Crystal record: CuAgZnBr4 (P1)

This crystal was modelled from Cu2ZnBr4 (P-42m; itself a constructed crystal) by replacing 50% of the Cu by Ag in an ordered pattern, then rearranging the Ag and Zn atoms into a pattern of space group P1.

How was it computed?
We optimised the atoms and lattice with plane-wave r2SCAN in VASP. We then ran G0W0@r2SCAN (VASP) on the result.

Computing times, on virtual CPUs of a shared Intel Xeon server
Method | k-points | One run
r2SCAN (VASP) | 3×3×2 | not given
r2SCAN (GPAW) | 3×3×2 | 56 min on 8 CPUs
OFR2 (VASP) | 3×3×2 | not given
r2SCANh (VASP) | 2×2×1 | not given
HSE06 (VASP) | 2×2×1 | not given
G0W0@r2SCAN (VASP) | 2×2×1 | not given
One run is the wall time to compute the 21-atom cell from scratch, at fixed geometry with those k-points, plus any analysis of its bands, orbitals and charges, which differs between methods.

The G0W0@r2SCAN gap is rough, as its basis and k-mesh aren't fully converged. The formation energy's elemental references include the Br2 molecule.

Where are the atoms?
The crystal is triclinic (P1). Its primitive cell in extended XYZ format, in Å:
21
Lattice="-0.0199 -5.702 -5.6909 -5.9255 0.0038 -5.7151 5.9318 5.7499 -5.7209" pbc="T T T"
Ag 0.031 -2.84 -5.74
Ag -0.031 2.718 -5.482
Ag 2.764 2.706 -8.559
Zn -0.033 3.039 -11.487
Zn -3.048 -2.798 -8.499
Zn -2.864 -2.678 -14.305
Cu -3.072 0.038 -5.805
Cu -2.945 0.005 -11.48
Cu 3.15 0.057 -11.352
Br -1.808 -4.445 -9.773
Br -1.446 1.547 -10.104
Br 4.572 1.309 -9.916
Br 1.496 1.509 -12.727
Br -4.25 1.47 -7.414
Br 1.309 1.098 -7.078
Br -4.321 -1.306 -9.884
Br 1.633 -1.288 -9.951
Br 1.361 4.438 -10.118
Br -1.608 -1.32 -7.246
Br -1.457 -1.342 -12.875
Br 4.505 4.383 -7.188

What does the calculation predict?
Method | Band gap (eV) | Formation energy (eV/atom) | Volume per atom (Å³) | Harmonic-mean electron mass (m_e)
r2SCAN | 1.45 | −0.752 | 27.62 | 0.278
G0W0@r2SCAN | 2.55 | n/a | n/a | n/a

In r2SCAN the gap is direct in this ordered cell; the valence edge is mainly Cu d and Br p. The tight-binding model GFN1-xTB disagrees on the harmonic-mean electron mass, giving 0.686 m_e.

What is known of its stability?
At 0 K, the machine-learned potential PET-OMAD-S finds no imaginary vibration at the zone centre. In r2SCAN another ordering, of space group P1, lies 13 meV/atom lower.